Relaxed surfaces of Zr6C2N (P-3m1)

Miller indices refer to the conventional cell with roughly a = 6.6 Å, c = 16.2 Å. A slab's termination, or an adsorbate's site, needn't be the most stable one. Unless it was free, the lattice is the bulk crystal's, which may come from another functional.

A (01-12) slab with N3Zr18 beyond the crystal's formula (34 C, 20 N and 120 Zr atoms), relaxed in r2SCAN:
174
Lattice="6.6288 0 0 0 39.73 0 0 0 24.5341" pbc="T T F"
C 4.978 1.687 7.449
C 1.665 21.569 7.533
C 4.964 21.567 7.533
C 4.943 34.717 7.548
N 1.674 8.251 7.583
N 5.011 8.254 7.576
N 1.629 28.145 7.594
N 4.975 28.144 7.595
C 1.654 34.71 7.551
Zr 3.413 0.076 7.69
Zr 6.557 0.074 7.73
Zr 3.431 3.291 7.695
Zr 6.598 3.272 7.725
Zr 3.329 13.163 7.718
Zr 0.01 16.54 7.723
Zr 3.324 16.551 7.686
Zr 0.001 20.012 7.707
Zr 3.315 20.019 7.673
Zr 3.314 23.099 7.682
Zr 6.628 23.119 7.695
Zr 3.301 33.16 7.724
Zr 6.613 33.16 7.715
Zr 3.298 36.246 7.687
Zr 6.619 36.274 7.677
Zr 0.031 6.757 7.759
Zr 3.345 6.789 7.764
Zr 0.026 9.774 7.813
Zr 3.343 9.797 7.796
Zr 0.014 13.183 7.761
Zr 6.618 26.63 7.773
Zr 3.303 26.68 7.758
Zr 3.301 29.692 7.823
Zr 6.615 29.659 7.821
Zr 1.591 1.646 9.799
Zr 1.64 14.896 9.764
Zr 5.014 14.892 9.764
N 6.611 0.012 9.946
Zr 5 1.659 9.859
Zr 1.611 4.929 9.94
Zr 1.638 8.286 9.949
Zr 5.044 8.288 9.947
Zr 1.623 11.604 9.912
Zr 5.042 11.599 9.911
C 0.009 16.546 9.925
Zr 1.595 18.202 9.874
Zr 5.046 18.198 9.874
N 0.003 19.888 9.924
Zr 1.597 21.535 9.887
Zr 5.032 21.531 9.888
Zr 1.585 34.749 9.908
Zr 5.016 34.752 9.908
C 6.617 36.409 9.921
Zr 1.566 38.106 9.896
Zr 5.04 38.1 9.918
C 0.001 3.289 9.968
Zr 5.058 4.953 9.963
C 0.027 6.64 9.984
N 0.024 9.928 10.005
C 0.015 13.239 9.966
C 6.626 23.177 9.954
Zr 5.041 24.848 9.987
Zr 1.575 24.852 9.987
C 6.619 26.523 10.008
Zr 1.598 28.157 9.957
Zr 5.007 28.154 9.956
N 6.612 29.787 10.03
Zr 1.572 31.434 9.982
Zr 5.024 31.436 9.982
C 6.614 33.095 9.973
Zr 0.007 16.631 12.137
Zr 0.005 19.764 12.132
Zr 6.621 39.655 12.147
Zr 0.016 3.382 12.205
Zr 0.023 6.511 12.222
Zr 0.019 10.08 12.17
N 1.681 11.604 12.239
N 4.982 11.606 12.24
Zr 0.016 13.148 12.164
C 1.663 18.214 12.212
C 4.979 18.214 12.212
Zr 6.624 23.266 12.221
Zr 6.613 29.915 12.232
Zr 6.61 32.996 12.221
Zr 6.619 36.518 12.179
C 1.637 38.104 12.236
C 4.963 38.096 12.236
C 1.677 4.944 12.299
C 4.98 4.951 12.298
Zr 3.333 10.052 12.313
Zr 3.33 13.133 12.303
Zr 3.322 16.641 12.263
Zr 3.32 19.782 12.313
C 1.652 24.834 12.322
C 4.965 24.834 12.322
Zr 6.621 26.407 12.271
N 1.633 31.444 12.295
N 4.961 31.442 12.295
Zr 3.291 36.537 12.312
Zr 3.298 39.666 12.329
Zr 3.323 3.393 12.387
Zr 3.324 6.53 12.355
Zr 3.309 23.284 12.402
Zr 3.307 26.417 12.397
Zr 3.298 29.9 12.37
Zr 3.296 32.968 12.364
N 3.331 13.261 14.505
C 3.324 16.525 14.526
Zr 1.74 18.196 14.547
Zr 4.902 18.2 14.547
N 3.29 33.12 14.529
C 3.314 0.029 14.566
N 3.332 3.305 14.588
Zr 1.749 4.942 14.639
Zr 4.904 4.948 14.616
C 3.326 6.639 14.613
Zr 1.729 8.299 14.626
Zr 4.927 8.296 14.626
C 3.329 9.953 14.561
Zr 1.742 11.614 14.552
Zr 4.919 11.611 14.552
Zr 1.717 14.891 14.577
Zr 4.936 14.894 14.578
C 3.317 19.871 14.58
Zr 1.717 21.513 14.647
Zr 4.911 21.517 14.647
N 3.312 23.16 14.61
C 3.305 26.502 14.609
C 3.3 29.809 14.568
Zr 1.691 31.444 14.622
Zr 4.902 31.449 14.623
Zr 1.676 34.762 14.586
Zr 4.899 34.76 14.587
C 3.287 36.408 14.55
Zr 1.703 38.119 14.594
Zr 4.885 38.095 14.571
Zr 1.723 1.672 14.735
Zr 4.943 1.659 14.676
Zr 1.719 24.846 14.66
Zr 4.897 24.85 14.66
Zr 1.675 28.152 14.77
Zr 4.929 28.156 14.77
Zr 0.013 13.356 16.711
Zr 3.328 13.389 16.713
Zr 3.288 33.274 16.721
Zr 6.6 33.251 16.738
Zr 3.346 0.046 16.809
Zr 6.512 0.027 16.839
Zr 3.386 3.244 16.804
Zr 6.53 3.242 16.845
Zr 0.016 6.802 16.847
Zr 0.014 9.888 16.811
Zr 3.33 9.888 16.819
Zr 0.012 16.368 16.776
Zr 3.326 16.418 16.761
Zr 3.315 19.929 16.84
Zr 3.313 23.036 16.828
Zr 3.304 26.508 16.811
Zr 6.619 26.497 16.848
Zr 3.3 29.864 16.773
Zr 6.614 29.885 16.816
Zr 3.283 36.291 16.775
Zr 6.598 36.259 16.771
Zr 3.324 6.774 16.857
N 1.685 14.903 16.94
N 4.968 14.904 16.94
Zr 0 19.949 16.852
Zr 0 23.029 16.861
C 1.66 8.338 16.983
C 5 8.331 16.986
C 1.649 21.479 17.001
C 4.979 21.481 17.001
N 1.641 34.797 16.951
N 4.932 34.794 16.958
C 4.966 1.631 17.085

A (01-12) slab with NZr6 beyond the crystal's formula (18 C, 10 N and 60 Zr atoms), relaxed in r2SCAN:
88
Lattice="6.6288 0 0 0 19.865 0 0 0 24.5099" pbc="T T F"
C 0 3.249 7.466
N 0 10.026 7.522
C 0 13.251 7.553
C 0 16.566 7.569
N 0 19.857 7.565
Zr 1.522 1.633 7.685
Zr 5.107 1.633 7.685
Zr 1.588 4.911 7.695
Zr 5.041 4.911 7.695
Zr 1.587 8.416 7.746
Zr 5.042 8.416 7.746
Zr 1.536 11.608 7.743
Zr 5.093 11.608 7.743
Zr 1.546 14.905 7.732
Zr 5.083 14.905 7.732
Zr 1.544 18.22 7.721
Zr 5.085 18.22 7.721
Zr 0 6.565 9.79
Zr 0 3.341 9.862
Zr 3.314 3.368 9.937
C 1.65 4.94 9.927
C 4.979 4.94 9.927
Zr 3.314 6.555 9.852
Zr 0 9.984 9.878
Zr 3.314 10.027 9.894
Zr 0 13.218 9.916
Zr 0 16.613 9.937
Zr 0 19.824 9.906
N 1.635 11.617 9.967
N 4.994 11.617 9.967
Zr 3.314 13.177 9.956
Zr 3.314 16.645 9.962
C 1.637 18.222 9.96
C 4.991 18.222 9.96
Zr 3.314 19.797 9.955
Zr 1.761 4.96 12.149
Zr 4.868 4.96 12.149
C 3.314 6.616 12.212
C 3.314 9.948 12.215
Zr 1.76 11.611 12.167
Zr 4.869 11.611 12.167
Zr 1.746 18.228 12.229
Zr 4.882 18.228 12.229
C 3.314 0.02 12.298
N 3.314 3.318 12.255
Zr 1.746 8.273 12.281
Zr 4.882 8.273 12.281
N 3.314 13.25 12.255
Zr 1.76 14.89 12.343
Zr 4.869 14.89 12.343
C 3.314 16.553 12.295
Zr 1.761 1.676 12.36
Zr 4.868 1.676 12.36
C 1.637 8.278 14.55
C 4.991 8.278 14.55
Zr 3.314 9.856 14.548
N 1.635 14.884 14.543
N 4.994 14.884 14.543
C 1.65 1.696 14.583
C 4.979 1.696 14.583
Zr 0 3.295 14.648
Zr 3.314 3.268 14.573
Zr 0 6.677 14.604
Zr 3.314 6.704 14.555
Zr 0 9.888 14.573
Zr 0 13.283 14.594
Zr 3.314 13.324 14.554
Zr 0 16.517 14.632
Zr 3.314 16.474 14.616
Zr 0 0.071 14.72
Zr 3.314 0.081 14.658
Zr 1.588 1.725 16.814
Zr 5.041 1.725 16.814
Zr 1.522 5.003 16.825
Zr 5.107 5.003 16.825
Zr 1.544 8.281 16.789
Zr 5.085 8.281 16.789
Zr 1.546 11.596 16.778
Zr 5.083 11.596 16.778
Zr 1.536 14.893 16.767
Zr 5.093 14.893 16.767
Zr 1.587 18.085 16.764
Zr 5.042 18.085 16.764
N 0 6.644 16.945
C 0 9.935 16.941
C 0 3.387 17.043
C 0 13.25 16.957
N 0 16.475 16.988

A (01-12) slab with N6Zr36 beyond the crystal's formula (28 C, 20 N and 120 Zr atoms), relaxed in r2SCAN:
168
Lattice="13.2576 0 0 6.6288 19.865 0 0 0 24.5341" pbc="T T F"
C 8.244 18.151 7.506
C 14.927 18.159 7.521
N 4.976 11.577 7.6
N 8.262 11.581 7.598
N 11.606 11.606 7.601
N 14.901 11.601 7.594
C 18.213 18.155 7.573
Zr 13.246 3.332 7.747
Zr 6.615 16.602 7.699
Zr 9.844 16.558 7.724
Zr 13.285 16.588 7.747
Zr 16.545 16.628 7.715
Zr 6.623 19.705 7.712
Zr 9.882 19.732 7.713
Zr 16.541 19.706 7.713
Zr 3.381 3.29 7.77
Zr 6.613 3.292 7.793
Zr 9.882 3.322 7.769
Zr 6.626 6.602 7.815
Zr 3.337 6.684 7.769
Zr 9.922 6.691 7.766
Zr 13.257 6.694 7.789
Zr 16.564 10.044 7.818
Zr 6.621 10.058 7.836
Zr 9.939 10.059 7.815
Zr 13.253 10.09 7.836
Zr 6.62 13.082 7.779
Zr 9.925 13.068 7.779
Zr 13.249 13.11 7.785
Zr 16.57 13.051 7.768
Zr 13.306 19.786 7.766
Zr 5.016 1.577 9.845
Zr 4.971 4.978 9.818
Zr 8.291 4.989 9.811
Zr 11.638 4.984 9.786
Zr 14.879 4.978 9.781
Zr 11.653 18.187 9.828
Zr 1.594 1.64 9.866
Zr 8.23 1.653 9.873
Zr 11.669 1.665 9.876
C 13.264 3.321 9.927
Zr 8.217 8.26 9.949
Zr 11.652 8.276 9.933
Zr 14.867 8.275 9.936
Zr 8.26 18.181 9.881
Zr 14.847 18.196 9.899
Zr 18.296 18.196 9.902
N 6.621 19.832 9.936
C 6.628 6.613 10.015
C 13.26 6.641 9.988
Zr 5.031 8.252 9.954
N 6.623 9.926 10.031
N 13.254 9.944 10.031
Zr 5.012 11.554 9.964
Zr 8.239 11.566 9.968
Zr 11.632 11.584 9.969
Zr 14.864 11.575 9.962
C 6.619 13.195 10.011
C 13.248 13.211 10.017
Zr 5.048 14.867 9.996
Zr 8.214 14.877 9.984
Zr 11.654 14.904 9.97
Zr 14.832 14.877 10
C 6.613 16.549 9.964
C 13.275 16.548 9.989
N 13.279 19.818 9.976
Zr 6.628 0.117 12.144
Zr 13.264 0.105 12.138
Zr 13.264 3.239 12.136
C 1.667 1.652 12.202
C 4.983 1.654 12.208
C 8.279 1.659 12.22
C 11.602 1.658 12.212
Zr 6.631 3.263 12.159
Zr 6.63 6.698 12.204
Zr 13.259 6.726 12.185
Zr 6.627 9.793 12.214
Zr 13.258 9.806 12.207
Zr 6.638 16.451 12.222
Zr 13.24 16.462 12.23
Zr 3.332 0.085 12.305
Zr 9.934 0.096 12.312
Zr 3.341 3.224 12.253
Zr 9.928 3.238 12.256
Zr 3.314 6.741 12.328
Zr 9.945 6.754 12.32
N 4.973 8.265 12.275
N 8.286 8.274 12.267
N 11.599 8.282 12.259
N 14.915 8.274 12.267
Zr 3.313 9.821 12.349
Zr 9.942 9.849 12.33
Zr 6.644 13.309 12.278
Zr 13.231 13.323 12.281
C 4.97 14.889 12.323
C 8.293 14.888 12.314
C 11.589 14.893 12.327
C 14.905 14.895 12.332
Zr 9.941 13.284 12.375
Zr 16.565 13.308 12.398
Zr 9.944 16.43 12.391
Zr 16.565 16.442 12.396
C 3.297 -0.001 14.545
Zr 1.74 1.67 14.534
Zr 8.358 1.67 14.55
Zr 11.524 1.68 14.538
C 3.324 3.336 14.517
C 9.953 3.352 14.523
N 3.318 6.603 14.504
N 9.949 6.621 14.503
C 3.312 9.906 14.547
C 9.944 9.934 14.519
C 9.959 -0.002 14.571
Zr 4.918 1.643 14.564
Zr 1.708 4.972 14.572
Zr 4.94 4.963 14.565
Zr 8.333 4.981 14.566
Zr 11.56 4.993 14.57
Zr 4.92 8.271 14.601
Zr 8.355 8.287 14.585
Zr 11.541 8.295 14.581
Zr 14.963 8.272 14.598
C 16.566 13.226 14.608
N 9.921 16.594 14.558
N 16.58 16.58 14.599
Zr 8.354 18.216 14.635
Zr 18.162 18.216 14.632
Zr 4.934 11.563 14.748
Zr 8.281 11.558 14.723
Zr 11.601 11.57 14.716
Zr 8.342 14.894 14.661
Zr 14.978 14.907 14.668
Zr 18.161 14.882 14.658
Zr 11.556 14.97 14.689
Zr 11.548 18.225 14.706
Zr 14.941 18.231 14.653
Zr 14.95 11.569 14.753
Zr 3.323 3.437 16.749
Zr 3.319 6.457 16.698
Zr 6.633 6.488 16.719
Zr 9.951 6.489 16.699
Zr 13.266 6.503 16.716
Zr 3.315 9.853 16.745
Zr 9.946 9.945 16.719
Zr 9.959 13.255 16.741
Zr 6.647 3.479 16.755
Zr 9.952 3.465 16.755
Zr 13.26 3.496 16.766
Zr 6.65 9.856 16.768
Zr 13.235 9.863 16.765
Zr 6.69 13.226 16.765
Zr 16.583 13.215 16.788
Zr 13.191 13.257 16.764
Zr 9.895 16.626 16.768
Zr 6.66 16.706 16.821
Zr 13.319 16.68 16.821
Zr 16.578 16.707 16.823
Zr 6.656 19.784 16.819
Zr 9.916 19.824 16.787
Zr 16.586 19.81 16.835
Zr 13.357 19.854 16.81
N 1.671 4.946 16.94
N 4.966 4.941 16.933
N 8.31 4.966 16.936
N 11.596 4.97 16.934
C 8.274 18.253 17.013
C 14.957 18.261 17.028
C 18.245 18.257 16.961

A (01-12) slab with NZr6 beyond the crystal's formula (38 C, 20 N and 120 Zr atoms), relaxed in r2SCAN:
178
Lattice="13.2576 0 0 0 19.865 0 0 0 24.5099" pbc="T T F"
C 0 3.282 7.494
C 6.629 3.252 7.484
C 0 6.663 7.523
N 0 9.967 7.535
N 6.629 10.021 7.521
C 0 13.23 7.547
N 0 0.001 7.553
C 6.629 13.243 7.551
C 0 16.557 7.564
C 6.629 16.561 7.551
N 6.629 19.853 7.552
Zr 1.522 1.639 7.686
Zr 5.103 1.633 7.679
Zr 8.154 1.633 7.679
Zr 11.736 1.639 7.686
Zr 5.049 4.917 7.696
Zr 8.208 4.917 7.696
Zr 1.549 4.973 7.666
Zr 11.708 4.973 7.666
Zr 1.529 8.332 7.719
Zr 11.729 8.332 7.719
Zr 5.052 8.41 7.747
Zr 8.206 8.41 7.747
Zr 1.538 11.586 7.747
Zr 5.091 11.598 7.741
Zr 8.167 11.598 7.741
Zr 11.72 11.586 7.747
Zr 1.544 14.891 7.721
Zr 5.083 14.901 7.721
Zr 8.175 14.901 7.721
Zr 11.713 14.891 7.721
Zr 1.54 18.223 7.71
Zr 5.085 18.216 7.705
Zr 8.173 18.216 7.705
Zr 11.717 18.223 7.71
Zr 6.629 6.553 9.792
Zr 6.629 3.338 9.865
Zr 0 3.358 9.868
Zr 3.304 3.381 9.937
Zr 9.953 3.381 9.937
C 4.977 4.93 9.929
C 8.28 4.93 9.929
C 1.646 4.973 9.916
C 11.611 4.973 9.916
Zr 0 6.572 9.875
Zr 3.344 6.557 9.88
Zr 9.914 6.557 9.88
Zr 0 10.016 9.894
Zr 3.333 10.024 9.908
Zr 6.629 9.978 9.881
Zr 9.925 10.024 9.908
Zr 0 13.212 9.918
Zr 6.629 13.211 9.91
Zr 0 16.609 9.925
Zr 6.629 16.61 9.921
C 1.64 18.217 9.949
C 4.991 18.219 9.945
C 8.266 18.219 9.945
C 11.617 18.217 9.949
Zr 0 19.821 9.903
Zr 3.319 19.796 9.945
Zr 6.629 19.817 9.894
Zr 9.939 19.796 9.945
N 1.643 11.603 9.967
N 4.994 11.614 9.967
N 8.264 11.614 9.967
N 11.615 11.603 9.967
Zr 3.313 13.168 9.955
Zr 9.944 13.168 9.955
Zr 3.319 16.639 9.95
Zr 9.938 16.639 9.95
Zr 1.765 4.962 12.164
Zr 4.869 4.954 12.161
Zr 8.389 4.954 12.161
Zr 11.492 4.962 12.164
C 3.322 6.618 12.228
C 9.935 6.618 12.228
C 3.322 9.953 12.225
C 9.935 9.953 12.225
Zr 1.765 11.617 12.174
Zr 4.875 11.612 12.173
Zr 8.382 11.612 12.173
Zr 11.492 11.617 12.174
Zr 1.758 18.219 12.212
Zr 4.889 18.227 12.213
Zr 8.369 18.227 12.213
Zr 11.5 18.219 12.212
C 3.322 0.018 12.282
C 9.935 0.018 12.282
Zr 1.765 1.674 12.346
Zr 4.869 1.682 12.349
Zr 8.389 1.682 12.349
Zr 11.492 1.674 12.346
N 3.315 3.318 12.255
N 9.943 3.318 12.255
Zr 1.758 8.281 12.298
Zr 4.889 8.274 12.296
Zr 8.369 8.274 12.296
Zr 11.5 8.281 12.298
N 3.325 13.25 12.255
N 9.933 13.25 12.255
Zr 1.765 14.884 12.336
Zr 4.875 14.889 12.337
Zr 8.382 14.889 12.337
Zr 11.492 14.884 12.336
C 3.322 16.548 12.285
C 9.935 16.548 12.285
N 1.643 14.898 14.543
N 4.994 14.887 14.543
N 8.264 14.887 14.543
N 11.615 14.898 14.543
Zr 0 0.064 14.634
Zr 3.344 0.079 14.63
Zr 9.914 0.079 14.63
C 1.646 1.663 14.594
C 4.977 1.706 14.581
C 8.28 1.706 14.581
C 11.611 1.663 14.594
Zr 0 3.278 14.641
Zr 3.304 3.255 14.573
Zr 6.629 3.298 14.645
Zr 9.953 3.255 14.573
Zr 0 6.68 14.606
Zr 3.319 6.705 14.565
Zr 6.629 6.684 14.616
Zr 9.939 6.705 14.565
C 1.64 8.283 14.561
C 4.991 8.282 14.565
C 8.266 8.282 14.565
C 11.617 8.283 14.561
Zr 0 9.892 14.585
Zr 3.319 9.862 14.559
Zr 6.629 9.89 14.589
Zr 9.938 9.862 14.559
Zr 0 13.289 14.592
Zr 3.313 13.333 14.555
Zr 6.629 13.29 14.6
Zr 9.944 13.333 14.555
Zr 0 16.485 14.616
Zr 3.333 16.477 14.602
Zr 6.629 16.523 14.629
Zr 9.925 16.477 14.602
Zr 6.629 0.083 14.718
Zr 1.549 1.663 16.844
Zr 5.049 1.719 16.814
Zr 8.208 1.719 16.814
Zr 11.708 1.663 16.844
Zr 1.522 4.996 16.824
Zr 5.103 5.003 16.83
Zr 8.154 5.003 16.83
Zr 11.736 4.996 16.824
Zr 1.54 8.278 16.8
Zr 5.085 8.285 16.804
Zr 8.173 8.285 16.804
Zr 11.717 8.278 16.8
Zr 1.544 11.609 16.789
Zr 5.083 11.6 16.789
Zr 8.175 11.6 16.789
Zr 11.713 11.609 16.789
Zr 1.538 14.915 16.763
Zr 5.091 14.903 16.769
Zr 8.167 14.903 16.769
Zr 11.72 14.915 16.763
Zr 5.052 18.091 16.763
Zr 8.206 18.091 16.763
Zr 1.529 18.169 16.791
Zr 11.729 18.169 16.791
C 0 9.944 16.946
C 0 3.353 17.016
C 6.629 3.384 17.026
N 0 6.635 16.957
N 6.629 6.648 16.958
C 6.629 9.94 16.959
C 0 13.271 16.963
C 6.629 13.258 16.959
N 0 16.534 16.975
N 6.629 16.48 16.989
C 0 19.838 16.987

A (01-12) slab (20 C, 10 N and 60 Zr atoms), relaxed in r2SCAN:
90
Lattice="6.6288 0 0 0 19.865 0 0 0 24.5099" pbc="T T F"
C 0 3.289 7.503
C 0 6.664 7.532
N 0 9.955 7.537
C 0 13.216 7.538
C 0 16.547 7.542
N 0 19.858 7.535
Zr 1.522 1.638 7.681
Zr 5.107 1.638 7.681
Zr 1.55 4.975 7.67
Zr 5.079 4.975 7.67
Zr 1.529 8.318 7.719
Zr 5.1 8.318 7.719
Zr 1.539 11.571 7.743
Zr 5.09 11.571 7.743
Zr 1.544 14.881 7.704
Zr 5.085 14.881 7.704
Zr 1.54 18.215 7.688
Zr 5.089 18.215 7.688
Zr 0 3.357 9.87
Zr 3.314 3.391 9.937
C 1.647 4.967 9.921
C 4.982 4.967 9.921
Zr 0 6.567 9.886
Zr 3.314 6.554 9.926
Zr 0 10.01 9.894
Zr 3.314 10.027 9.932
Zr 0 13.204 9.909
Zr 0 16.6 9.904
Zr 3.314 16.629 9.932
C 1.641 18.21 9.927
C 4.988 18.21 9.927
Zr 0 19.81 9.884
Zr 3.314 19.794 9.928
N 1.642 11.597 9.966
N 4.987 11.597 9.966
Zr 3.314 13.157 9.954
Zr 1.763 4.956 12.18
Zr 4.866 4.956 12.18
C 3.314 9.962 12.243
Zr 1.756 11.619 12.183
Zr 4.873 11.619 12.183
Zr 1.75 18.215 12.189
Zr 4.878 18.215 12.189
C 3.314 0.016 12.255
Zr 1.763 1.68 12.329
Zr 4.866 1.68 12.329
N 3.314 3.318 12.255
C 3.314 6.62 12.255
Zr 1.75 8.285 12.321
Zr 4.878 8.285 12.321
N 3.314 13.25 12.255
Zr 1.756 14.882 12.327
Zr 4.873 14.882 12.327
C 3.314 16.539 12.267
N 1.642 14.904 14.544
N 4.987 14.904 14.544
Zr 0 0.069 14.624
Zr 3.314 0.082 14.584
C 1.647 1.669 14.589
C 4.982 1.669 14.589
Zr 3.314 3.245 14.573
Zr 0 3.279 14.64
Zr 0 6.691 14.626
Zr 3.314 6.707 14.582
C 1.641 8.291 14.583
C 4.988 8.291 14.583
Zr 0 9.901 14.606
Zr 3.314 9.871 14.578
Zr 0 13.297 14.601
Zr 3.314 13.344 14.556
Zr 0 16.491 14.616
Zr 3.314 16.474 14.578
Zr 1.55 1.66 16.84
Zr 5.079 1.66 16.84
Zr 1.522 4.997 16.829
Zr 5.107 4.997 16.829
Zr 1.54 8.286 16.822
Zr 5.089 8.286 16.822
Zr 1.544 11.62 16.806
Zr 5.085 11.62 16.806
Zr 1.539 14.93 16.767
Zr 5.09 14.93 16.767
Zr 1.529 18.183 16.791
Zr 5.1 18.183 16.791
C 0 3.347 17.007
N 0 6.643 16.974
C 0 9.954 16.968
C 0 13.285 16.972
N 0 16.546 16.973
C 0 19.837 16.978

A (01-12) slab with N2Zr24 beyond the crystal's formula (32 C, 18 N and 120 Zr atoms), relaxed in r2SCAN:
170
Lattice="6.6288 0 0 0 39.73 0 0 0 24.5341" pbc="T T F"
C 1.665 1.669 7.54
C 4.965 1.663 7.54
N 1.624 8.296 7.526
C 1.665 21.562 7.529
C 4.965 21.563 7.53
N 1.646 28.129 7.593
N 4.979 28.13 7.594
Zr 0 0.115 7.729
Zr 3.311 0.118 7.693
Zr 3.315 3.191 7.692
Zr 6.623 3.217 7.694
Zr 3.32 13.203 7.73
Zr 0.01 16.536 7.735
Zr 3.314 16.552 7.703
Zr 0.001 20.006 7.706
Zr 3.316 20.014 7.67
Zr 0.001 23.116 7.692
Zr 3.315 23.094 7.68
Zr 3.312 36.395 7.718
Zr 0.042 6.724 7.786
Zr 3.19 6.743 7.751
Zr 0.049 9.861 7.829
Zr 3.218 9.869 7.783
Zr 0.005 13.207 7.779
Zr 6.627 26.628 7.774
Zr 3.313 26.667 7.762
Zr 6.627 29.649 7.84
Zr 3.313 29.675 7.818
Zr 3.311 33.022 7.757
Zr 6.628 33.04 7.799
Zr 0.002 36.388 7.76
Zr 1.626 14.89 9.789
Zr 5.004 14.895 9.785
Zr 1.627 34.745 9.806
Zr 5.003 34.747 9.804
N 0.001 0.006 9.949
Zr 1.596 1.655 9.899
Zr 5.029 1.651 9.897
C 6.624 3.304 9.945
Zr 5.041 5.002 9.936
Zr 1.613 8.296 9.922
Zr 5.002 8.3 9.866
Zr 1.618 11.587 9.921
Zr 5.027 11.581 9.906
C 0.004 16.545 9.937
Zr 1.591 18.202 9.879
Zr 5.042 18.2 9.876
N 0.001 19.887 9.925
Zr 1.598 21.531 9.884
Zr 5.032 21.53 9.884
Zr 1.593 38.05 9.901
Zr 5.038 38.049 9.902
Zr 1.58 4.996 9.958
C 6.623 6.662 10.007
N 0.004 9.939 10.019
C 6.628 13.231 9.983
C 0 23.172 9.951
Zr 1.58 24.843 9.985
Zr 5.047 24.842 9.985
C 6.627 26.52 10.008
Zr 1.609 28.157 9.961
Zr 5.016 28.156 9.961
N 6.627 29.792 10.04
Zr 1.605 31.456 9.951
Zr 5.019 31.456 9.95
C 6.626 33.089 10.004
C 0 36.396 9.961
Zr 0.001 16.636 12.147
Zr 0.001 19.768 12.135
Zr 6.621 3.411 12.199
Zr 6.626 6.55 12.234
Zr 0.003 10.058 12.18
N 4.976 11.591 12.246
Zr 0.002 13.138 12.172
C 1.657 18.218 12.216
C 4.973 18.219 12.215
Zr -0.001 23.26 12.218
Zr 6.625 29.924 12.219
Zr 6.62 33.001 12.2
Zr -0.001 36.486 12.173
C 1.656 38.074 12.236
Zr 0.001 39.621 12.153
C 1.659 4.974 12.299
C 4.965 4.978 12.283
Zr 3.324 10.047 12.334
N 1.663 11.589 12.254
Zr 3.318 13.124 12.315
Zr 3.316 16.647 12.266
Zr 3.315 19.788 12.316
C 1.657 24.83 12.318
C 4.97 24.829 12.319
Zr 6.628 26.401 12.268
N 1.651 31.459 12.28
N 4.967 31.457 12.288
Zr 3.317 36.498 12.3
C 4.979 38.07 12.251
Zr 3.322 39.637 12.335
Zr 3.313 3.427 12.381
Zr 3.315 6.562 12.361
Zr 3.313 23.28 12.399
Zr 3.314 26.412 12.387
Zr 3.312 29.91 12.362
Zr 3.312 32.99 12.355
C 3.317 9.959 14.53
N 3.317 13.256 14.494
C 3.316 16.528 14.526
Zr 1.734 18.205 14.55
Zr 4.896 18.206 14.549
N 3.311 33.109 14.515
C 3.32 36.386 14.527
C 3.319 0.014 14.589
Zr 1.719 1.663 14.636
Zr 4.914 1.667 14.637
N 3.313 3.312 14.585
Zr 1.722 4.998 14.633
Zr 4.905 4.999 14.633
C 3.314 6.652 14.574
Zr 1.709 11.592 14.583
Zr 4.924 11.592 14.584
Zr 1.706 14.891 14.573
Zr 4.927 14.892 14.573
C 3.314 19.876 14.583
Zr 4.911 21.518 14.65
N 3.313 23.161 14.609
C 3.311 26.503 14.597
C 3.316 29.817 14.551
Zr 1.696 31.461 14.614
Zr 4.916 31.467 14.628
Zr 1.701 34.752 14.613
Zr 4.902 38.046 14.598
Zr 1.734 38.052 14.576
Zr 1.687 8.303 14.728
Zr 4.94 8.301 14.73
Zr 1.716 21.517 14.65
Zr 1.724 24.846 14.655
Zr 4.901 24.848 14.658
Zr 1.688 28.158 14.745
Zr 4.939 28.153 14.749
Zr 4.941 34.748 14.668
Zr 3.315 10.008 16.735
Zr 0.002 13.373 16.716
Zr 3.316 13.399 16.694
Zr 3.265 33.187 16.706
Zr 3.273 36.323 16.748
Zr 3.32 0.101 16.84
Zr 6.628 0.127 16.842
Zr 0.003 3.2 16.841
Zr 3.314 3.203 16.806
Zr 0.002 6.653 16.816
Zr 3.313 6.66 16.775
Zr 0.004 10.026 16.778
Zr 0.002 16.381 16.772
Zr 3.316 16.419 16.76
Zr 3.314 19.932 16.842
Zr 3.314 23.042 16.828
Zr 0 26.496 16.831
Zr 3.304 26.512 16.799
Zr 3.309 29.841 16.756
Zr 6.623 29.845 16.804
Zr 0.097 33.179 16.751
Zr 0.125 36.305 16.783
N 1.668 14.918 16.941
N 4.964 14.918 16.94
Zr 0 19.954 16.854
Zr 6.627 23.034 16.864
C 1.649 1.649 16.994
C 4.978 1.654 16.994
C 1.649 21.486 17.005
C 4.979 21.485 17.004
N 1.69 34.752 17.008
